Relaxed structures: amorphous Bi17Ti13Ga6Te64 oxide

A learned potential made each cell by melting and quenching, and DFT then relaxed it at 0 K.

A cell of the glass, with its volume free (Bi6Ga2O66Te22Ti5), relaxed in r2SCAN+rVV10:
101
Lattice="11.6069 0 0 0 11.6069 0 0 0 11.6069" pbc="T T T"
O 6.751 1.38 0.272
O 9.055 2.61 0.341
O 11.053 5.318 0.334
O 0.827 2.459 0.411
Ga 10.775 3.424 0.41
Te 4.619 4.066 0.533
Te 9.521 6.682 0.529
Te 1.393 10.904 0.523
O 4.587 6.455 0.834
Ti 4.863 0.409 0.889
O 4.348 2.237 1.033
O 8.863 11.355 1.014
O 3.205 11.314 1.16
O 8.15 8.153 1.348
Te 8.155 1.427 1.511
O 10.653 7.697 1.653
O 8.865 5.523 1.858
O 1.363 9.678 1.98
O 5.53 4.427 2.144
O 10.857 3.007 2.315
O 5.13 8.602 2.341
O 5.846 11.327 2.267
Te 5.614 6.564 2.395
O 0.294 0.483 2.557
Te 0.945 2.276 2.566
Te 9.203 8.922 2.693
Ti 9.575 5.443 3.631
Te 5.646 9.854 3.639
O 11.29 5.265 3.742
O 4.284 6.267 3.731
O 7.547 9.661 3.66
Te 0.771 10.416 3.8
O 9.23 7.429 3.916
O 8.638 3.853 4.048
O 2.304 11.392 4.247
Te 4.384 3.466 4.422
Bi 1.565 6.638 4.394
O 0.812 2.477 4.602
O 6.215 3.011 4.687
O 1.833 8.891 4.938
O 6.638 5.734 5.006
O 5.532 8.263 5.123
O 3.817 1.87 5.161
O 11.464 0.03 5.33
O 10.103 9.36 5.345
Te 7.599 4.224 5.597
O 9.213 5.716 5.625
Ti 5.029 6.634 5.621
O 1.571 4.757 5.784
O 11.603 7.116 5.785
Te 11.576 3.713 5.887
Ti 9.905 7.466 5.863
Te 9.673 11.071 5.902
O 4.393 4.533 6.007
O 3.086 6.913 5.996
Bi 2.018 0.847 6.158
Te 2.753 9.022 6.714
O 8.088 10.142 6.94
Te 6.237 11.435 6.886
O 0.539 2.497 7.242
O 1.633 10.458 7.223
O 4.321 0.253 7.421
O 7.147 1.386 7.351
O 5.33 6.714 7.506
O 9.404 7.879 7.618
Te 4.845 2.854 7.714
O 10.378 11.138 7.691
O 11.591 5.078 7.788
Bi 2.211 5.683 7.851
O 1.7 7.954 7.888
O 9.086 3.877 7.976
O 6.184 4.083 8.297
Te 7.807 8.748 8.362
O 3.33 3.618 8.526
Te 10.247 1.316 8.564
O 6.239 10.646 8.589
Te 10.135 4.947 9.018
O 7.59 6.339 9.202
O 3.754 9.633 9.193
Te 5.766 6.066 9.254
Bi 0.319 9.304 9.32
Ti 4.344 11.454 9.348
O 5.227 1.817 9.404
O 0.149 0.779 9.502
O 8.806 9.336 9.833
O 2.838 0.623 9.947
O 9.017 0.644 9.857
Bi 1.602 2.426 9.912
Bi 7.217 2.536 9.916
O 10.749 3.354 9.996
O 5.656 7.935 10.024
O 1.624 4.965 10.2
O 0.12 7.293 10.21
O 2.979 7.151 10.257
Te 4.072 8.671 10.813
O 1.869 9.474 10.938
Ga 9.364 10.764 10.924
O 5.165 11.048 10.98
O 6.218 4.087 11.15
O 11.021 10.101 11.235
Te 1.387 6.425 11.304

A cell of the glass, with its volume free (Bi6Ga2O64Te22Ti4), relaxed in r2SCAN+rVV10:
98
Lattice="11.4967 0 0 0 11.4967 0 0 0 11.4967" pbc="T T T"
Te 4.047 5.929 0.046
Ga 7.483 8.891 0.036
O 9.56 3.211 0.138
O 1.191 9.387 0.172
O 9.42 5.968 0.306
O 5.854 0.488 0.412
Te 5.711 2.459 0.443
O 0.936 2.487 0.769
O 6.708 7.319 0.973
Te 11.252 6.784 1.223
Te 1.762 10.912 1.191
O 9.114 0.33 1.352
O 7.412 4.881 1.492
Ga 9.325 4.388 1.584
O 6.996 9.935 1.595
O 4.705 5.59 1.788
O 6.978 2.127 1.856
Te 4.973 9.681 1.887
Ti 7.429 0.319 1.953
O 10.948 5.15 2.175
O 3.027 1.425 2.29
Te 1.869 2.989 2.3
O 2.903 9.972 2.417
O 0.402 10.857 2.495
Te 6.566 6.27 2.558
O 1.424 6.711 2.581
O 9.319 3.183 3.016
O 8.496 6.946 2.966
O 5.218 11.26 2.977
O 5.366 8.563 3.322
Bi 10.352 1.013 3.412
O 0.655 2.359 3.556
O 7.834 0.344 3.724
Ti 3.885 0.868 3.933
O 10.886 7.65 4.076
O 4.167 2.65 4.3
Te 0.859 6.092 4.274
Te 7.931 3.199 4.396
O 8.669 9.238 4.472
Bi 1.23 9.813 4.607
O 2.466 4.809 4.728
O 5.269 5.204 4.739
Te 9.104 7.448 4.711
O 2.464 0.229 4.757
Bi 6.829 10.297 4.918
O 8.353 4.869 5.084
O 10.839 10.982 5.069
O 1.79 7.45 5.168
Te 4.124 7.589 5.219
O 9.31 2.188 5.384
Te 4.057 4.108 5.54
O 4.924 0.271 5.643
O 3.433 9.349 5.712
O 5.811 8.028 6.061
O 6.567 2.7 6.169
O 7.706 11.435 6.618
O 3.784 6.624 6.912
O 10.165 8.69 6.896
Te 3.612 11.165 6.879
O 0.889 10.194 6.959
Te 10.598 10.811 7.002
O 11.321 1.304 7.141
Te 10.328 2.861 7.161
Te 6.877 1.4 7.442
Te 8.032 5.212 7.652
O 6.128 5.302 7.736
O 7.922 7.124 7.653
O 4.031 1.551 7.753
O 10.221 6.054 7.941
Te 1.792 6.769 7.939
O 8.553 2.283 7.969
O 4.832 10.265 8.037
Bi 5.628 7.382 8.168
Te 9.914 7.795 8.565
O 1.938 5.14 8.806
Te 3.65 2.927 9.057
O 10.493 3.096 9.12
O 0.38 7.839 9.053
O 2.92 7.819 9.05
O 10.951 10.519 9.346
O 1.897 2.426 9.352
Bi 1.655 9.671 9.521
O 8.184 4.773 9.591
Te 5.284 11.106 10.016
O 8.958 0.805 10.141
Ti 8.84 2.722 10.138
O 7.729 7.451 10.25
O 4.354 1.832 10.419
O 6.068 9.446 10.446
O 6.964 2.648 10.547
Bi 0.763 3.982 10.498
O 5.657 5.486 10.656
O 3.621 10.599 10.671
Te 10.154 11.166 11.049
Ti 7.662 5.918 11.058
O 3.174 4.285 11.236
O 9.163 9.585 11.158
O 0.879 6.137 11.422

A cell of the glass, with its volume free (Bi6Ga2O64Te22Ti4), relaxed in r2SCAN+rVV10:
98
Lattice="11.5299 0 0 0 11.5299 0 0 0 11.5299" pbc="T T T"
O 5.997 6.761 0.304
O 8.587 5.883 0.356
O 4.086 8.718 0.457
Ti 2.219 7.421 0.583
Te 1.938 1.181 0.744
O 2.185 3.833 0.675
O 5.907 1.695 0.828
Ti 7.023 5.179 0.927
O 0.73 6.409 0.883
O 10.068 3.007 1.065
Bi 11.431 9.739 1.079
O 8.94 10.471 1.138
O 5.084 4.254 1.197
O 3.064 11.249 1.214
O 3.37 6.318 1.517
O 6.688 8.99 1.595
O 10.245 7.986 1.909
O 1.705 8.653 1.935
Te 3.317 4.337 2.007
Te 5.438 7.623 1.959
O 3.685 2.181 2.175
Te 10.864 6.246 2.206
O 7.865 4.066 2.272
O 7.89 1.209 2.585
Ti 9.15 2.425 2.65
O 6.658 6.206 2.623
O 5.512 11.353 2.723
Te 5.47 1.689 2.783
O 0.75 10.911 2.812
Bi 7.637 10.404 2.986
O 10.602 1.372 3.11
Bi 2.718 10.09 3.266
O 0.434 6.452 3.713
O 1.74 1.441 4
Te 7.715 4.81 4.092
O 9.135 6.008 4.104
O 8.916 3.281 4.363
O 5.94 8.71 4.401
Te 0.056 0.514 4.459
O 9.091 9.324 4.714
O 4.422 1.122 4.781
O 3.3 3.684 4.96
Te 2.989 6.051 5.025
O 2.868 7.958 5.258
O 1.888 10.464 5.364
Te 2.908 1.948 5.47
O 11.349 2.281 5.568
Bi 10.922 6.081 5.753
O 9.49 0.213 5.893
Te 5.427 9.459 5.99
O 6.962 10.677 6.026
O 4.465 6.024 6.231
O 1.635 5.646 6.263
Ga 1.707 8.959 6.375
Te 8.836 10.076 6.371
O 7.256 5.291 6.604
O 0.039 8.134 6.582
Te 9.934 2.33 6.844
Te 5.591 4.464 6.986
O 10.122 4.264 7.13
O 6.151 8.349 7.316
O 9.629 6.886 7.655
O 7.042 2.961 7.894
Te 6.481 1.162 8.134
O 11.153 1.751 8.134
O 2.26 8.663 8.166
O 4.056 2.596 8.271
O 8.089 0.322 8.512
Bi 8.521 5.059 8.552
Te 10.899 7.909 8.605
O 5.431 5.249 8.663
Te 2.404 6.094 8.698
O 0.614 10.814 8.694
O 0.505 6.33 8.793
Te 2.39 2.386 9.032
O 2.012 4.253 9.291
Bi 5.496 7.625 9.325
O 7.556 7.159 9.58
Ti 1.856 9.863 9.583
Ga 11.333 0.688 9.659
O 9.637 3.542 9.846
O 3.586 10.501 9.904
O 6.071 1.346 9.971
O 9.13 9.564 10.089
O 6.094 9.541 10.229
O 10.112 7.083 10.285
O 2.862 6.655 10.398
O 0.484 2.313 10.613
O 3.099 1.695 10.75
O 9.921 0.573 10.795
O 1.212 8.725 10.848
Te 8.37 11.109 10.91
Te 5.39 2.935 11.01
O 7 3.922 11.028
Te 10.916 3.818 11.129
Te 8.528 7.746 11.13
O 1.067 11.421 11.085
Te 4.792 10.391 11.37

A cell of the glass, with its volume free (Bi6Ga2O66Te22Ti5), relaxed in r2SCAN+rVV10:
101
Lattice="11.4891 0 0 0 11.4891 0 0 0 11.4891" pbc="T T T"
Ti 5.801 5.035 0.114
Te 2.378 0.401 0.182
O 1.057 1.709 0.231
O 3.811 1.921 0.359
Ti 11.202 9.42 0.484
O 5.574 6.98 0.65
Te 2.549 3.817 0.847
O 0.539 7.875 0.835
O 7.511 0.863 0.915
O 1.934 5.674 0.947
O 4.298 4.521 1.069
O 10.023 6.11 1.056
Te 6.029 10.983 1.114
O 7.129 4.754 1.222
Te 3.899 7.803 1.16
O 4.439 9.584 1.259
O 9.25 2.853 1.35
O 9.714 9.298 1.514
O 0.631 10.685 1.478
Te 9.264 1.038 1.633
Bi 7.987 7.973 1.579
Ti 0.347 6.234 1.745
O 7.06 9.899 2.243
O 0.109 4.38 2.418
O 2.883 0.653 2.776
Bi 8.235 4.119 3.007
O 11.285 1.625 3.345
O 4.784 7.696 3.324
Te 3.831 2.113 3.447
O 2.448 9.161 3.4
O 0.26 6.91 3.455
Bi 1.155 10.942 3.547
O 5.495 0.945 3.602
O 8.156 1.873 3.67
Te 5.284 5.524 3.697
O 7.044 6.207 3.674
O 6.183 3.709 3.766
O 8.733 8.066 3.801
O 2.105 3.231 3.896
Te 0.217 3.326 3.965
Te 9.238 9.788 4.326
Te 4.079 9.157 4.383
O 11.055 9.397 4.744
Te 6.749 1.604 4.899
Te 0.529 7.334 5.281
O 7.286 11.305 5.278
O 3.837 1.893 5.368
O 1.304 5.466 5.465
O 5.002 5.61 5.524
O 2.646 10.885 5.452
O 8.393 4.534 5.636
Bi 7.991 6.96 5.744
O 3.395 8.012 5.681
O 10.402 6.8 6.001
O 6.119 8.323 6.112
O 8.653 9.358 6.094
O 1.103 1.683 6.259
Bi 10.771 0.474 6.633
O 9.398 2.185 6.601
Ga 6.767 10.028 6.572
Te 2.813 0.776 6.657
Te 2.292 4.38 6.697
Ga 4.698 7.107 6.757
O 5.11 10.89 7.231
Te 8.933 3.88 7.3
O 3.229 5.807 7.48
O 1.143 11.053 7.707
O 6.089 6.093 7.801
O 7.171 3.435 7.881
O 0.965 4.28 7.991
O 8.458 7.22 8.246
O 4.327 3.221 8.351
O 4.031 7.925 8.384
O 7.2 10.113 8.442
O 0.98 8.373 8.644
O 10.177 0.175 8.655
Ti 5.738 4.397 8.678
Te 10.369 8.185 8.747
Te 2.01 9.936 8.973
Te 5.473 10.526 9.142
Te 3.041 6.692 9.446
Te 6.977 7.229 9.446
O 9.547 2.706 9.478
O 5.615 0.892 9.575
O 10.784 6.53 9.627
Te 8.864 0.986 9.749
Bi 0.571 2.824 9.732
O 2.865 0.806 9.772
O 4.548 5.676 9.935
Ti 4.332 2.206 9.964
O 7.001 5.377 9.974
O 10.216 9.19 10.282
O 2.56 3.717 10.427
O 5.665 3.435 10.454
O 1.095 10.437 10.538
Te 9.707 5.38 10.822
O 8.347 7.295 10.848
O 3.358 8.135 10.797
O 11.361 4.4 10.971
O 6.612 10.161 11.006
O 9.948 0.612 11.285

A cell of the glass, with its volume free (Bi6Ga2O64Te22Ti4), relaxed in r2SCAN+rVV10:
98
Lattice="11.4023 0 0 0 11.4023 0 0 0 11.4023" pbc="T T T"
Bi 5.535 9.036 0.044
Bi 10.015 2.649 0.198
O 8.69 0.421 0.295
O 8.901 7.354 0.26
O 2.719 8.524 0.302
O 11.351 0.277 0.639
O 0.533 6.99 0.632
O 2.896 2.177 0.938
Ga 10.249 6.133 0.943
O 4.618 4.481 0.991
O 4.354 10.646 1.224
O 4.867 7.261 1.257
O 7.184 9.727 1.283
O 7.875 2.503 1.396
O 9.916 4.453 1.605
Te 7.299 0.697 1.737
O 10.277 9.659 1.68
Te 3.431 3.6 2.242
O 10.459 2.207 2.36
Te 5.709 6.1 2.421
Te 0.703 7.92 2.406
O 1.986 10.689 2.392
O 2.151 6.618 2.713
O 10.501 6.961 2.715
Bi 11.285 0.121 2.885
O 4.782 2.605 2.935
Bi 8.433 8.884 2.873
O 8.705 11.318 2.888
Te 3.699 11.354 2.872
Te 9.403 3.492 3.376
O 1.564 1.938 3.543
O 4.297 5.498 3.554
O 6.213 7.562 3.586
O 6.885 1.225 3.792
O 4.307 10.065 4.075
O 10.126 9.503 4.447
O 7.02 9.844 4.444
O 10.752 4.305 4.461
Te 2.639 6.526 4.628
O 1.036 7.8 4.575
O 9.434 1.931 4.779
Te 8.2 0.421 4.973
Ti 5.579 8.872 4.961
O 6.632 3.681 5.075
O 3.853 7.823 5.079
O 8.513 5.617 5.195
Te 1.464 2.322 5.341
O 1.033 10.444 5.293
Te 5.491 2.221 5.358
O 2.831 3.616 5.416
O 2.836 0.967 5.743
Te 6.702 5.706 5.721
Ti 11.206 8.91 5.671
Ti 10.27 5.575 5.932
O 6.873 1.222 6.297
O 10.454 7.317 6.312
O 6.692 7.709 6.294
O 0.628 4.978 6.636
Te 2.325 10.688 6.621
O 5.405 9.749 6.777
O 4.925 2.81 7.14
Ga 3.479 3.933 7.205
O 9.209 0.941 7.342
O 3.927 5.711 7.26
O 1.419 8.659 7.256
O 6.911 5.143 7.493
O 10.533 9.834 7.466
O 1.139 0.34 7.637
Te 8.778 2.861 7.65
O 9.704 4.933 7.601
Te 7.071 9.431 7.668
Ti 10.711 0.17 8.058
O 10.756 2.703 8.098
O 2.036 3.448 8.293
Te 0.272 4.411 8.413
Te 5.246 6.166 8.612
Te 0.299 8.293 8.723
Te 4.907 0.439 8.893
O 6.617 10.989 8.897
O 6.878 8.393 9.221
O 8.218 2.897 9.43
O 4.87 4.469 9.386
O 1.56 6.941 9.444
O 10.35 0.384 9.759
O 2.592 1.166 9.827
Te 8.631 6.573 9.94
O 4.144 7.164 9.949
O 0.77 9.696 9.856
O 4.153 10.393 9.884
O 5.377 1.582 10.3
O 7.013 5.757 10.416
Te 2.579 2.892 10.508
O 9.895 5.275 10.541
O 0.753 3.235 10.774
Bi 6.309 3.561 10.775
Te 2.605 6.784 11.064
Bi 2.34 10.726 11.224
Te 10.002 10.483 11.284

A cell of the glass, with its volume free (Bi6Ga2O66Te22Ti5), relaxed in r2SCAN+rVV10:
101
Lattice="11.6088 0 0 0 11.6088 0 0 0 11.6088" pbc="T T T"
O 3.69 7.31 0.06
O 0.9 4.102 0.297
Te 5.27 6.132 0.429
O 8.035 2.15 0.578
O 9.968 4.014 0.868
O 4.339 4.577 0.857
O 7.793 8.75 0.99
O 1.271 8.471 1.144
O 7.162 4.945 1.292
O 5.652 10.453 1.283
O 10.081 7.52 1.436
Te 3.176 8.59 1.413
Te 4.423 0.498 1.649
O 0.686 0.699 1.593
Te 9.602 2.248 1.614
Te 9.72 9.41 1.843
Te 6.633 3.24 1.875
Te 0.609 6.601 1.954
O 5.388 6.912 2.17
O 8.481 11.308 2.443
O 2.457 6.713 2.537
O 3.703 2.116 2.631
O 3.36 10.998 2.652
Te 2.176 3.332 2.826
Bi 7.737 6.729 2.827
O 5.869 0.843 2.987
O 8.186 2.94 2.968
O 11.155 9.861 3.11
O 0.422 4.872 3.215
O 8.97 8.714 3.541
Te 7.011 10.967 3.524
Bi 1.169 11.525 3.498
O 5.951 4.159 3.58
O 11.535 7.244 3.658
O 9.221 5.408 3.896
O 1.328 2.174 4.02
O 3.137 4.287 4.126
Bi 3.927 6.487 4.304
Ti 10.837 5.576 4.475
Ga 10.686 8.737 4.64
O 6.534 7.176 4.676
O 11.046 0.475 4.872
O 3.454 8.736 4.881
O 7.651 0.436 5.002
Te 5.142 3.348 5.109
O 0.685 9.395 5.474
Bi 8.855 2.516 5.689
O 2.065 6.676 5.699
O 11.073 4.165 5.773
O 10.423 7.055 5.849
O 6.902 9.66 5.907
O 4.869 4.957 5.984
O 6.788 3.018 6.054
O 9.757 9.905 6.05
Te 7.359 7.847 6.224
Te 2.24 8.469 6.278
Te 1.202 3.65 6.421
Ga 8.09 10.949 6.511
Te 11.072 11.262 6.528
O 8.31 5.535 6.943
O 9.477 0.662 6.972
O 0.605 1.986 7.165
O 5.868 7.671 7.355
Te 10.301 6.399 7.666
O 8.755 3.006 7.842
O 1.167 4.813 7.854
O 0.199 7.696 8.086
O 7.388 11.251 8.216
Te 7.518 4.403 8.261
O 2.834 0.432 8.425
O 3.165 7.216 8.436
Te 3.51 5.343 8.503
O 9.137 7.609 8.508
Te 4.855 1.212 8.688
O 4.102 9.528 8.849
Ti 1.181 1.258 8.875
Ti 5.009 7.932 8.96
O 4.147 2.856 9.221
O 11.295 0.365 9.412
O 5.14 6.026 9.386
O 1.405 9.743 9.432
Te 8.176 0.768 9.531
O 6.614 1.844 9.588
O 1.27 2.828 9.641
O 8.521 5.019 9.716
Te 0.786 8.028 9.897
Ti 3.085 10.591 9.894
O 4.637 0.189 10.246
O 2.726 5.138 10.181
O 6.12 8.527 10.346
O 10.724 8.657 10.502
O 10.937 5.948 10.613
Bi 9.108 7.139 10.725
O 1.826 0.53 10.789
Te 11.012 4.026 10.792
O 7.784 11.061 10.856
Bi 2.834 3.249 11.133
Te 0.1 0.004 11.431
O 10.538 1.556 11.5
Ti 6.702 9.766 11.583
O 3.19 9.887 11.583
